Relaxed crystal structures

Cd3ZnTe4 (I-42m), relaxed in r2SCAN:
{"group": "I-42m", "cell": {"a": 6.447, "c": 12.868}, "sites": [["Cd", "2a", 0, 0, 0], ["Cd", "4d", 0, 0.5, 0.25], ["Zn", "2b", 0, 0, 0.5], ["Te", "8i", 0.2377, 0.2377, 0.3801]]}
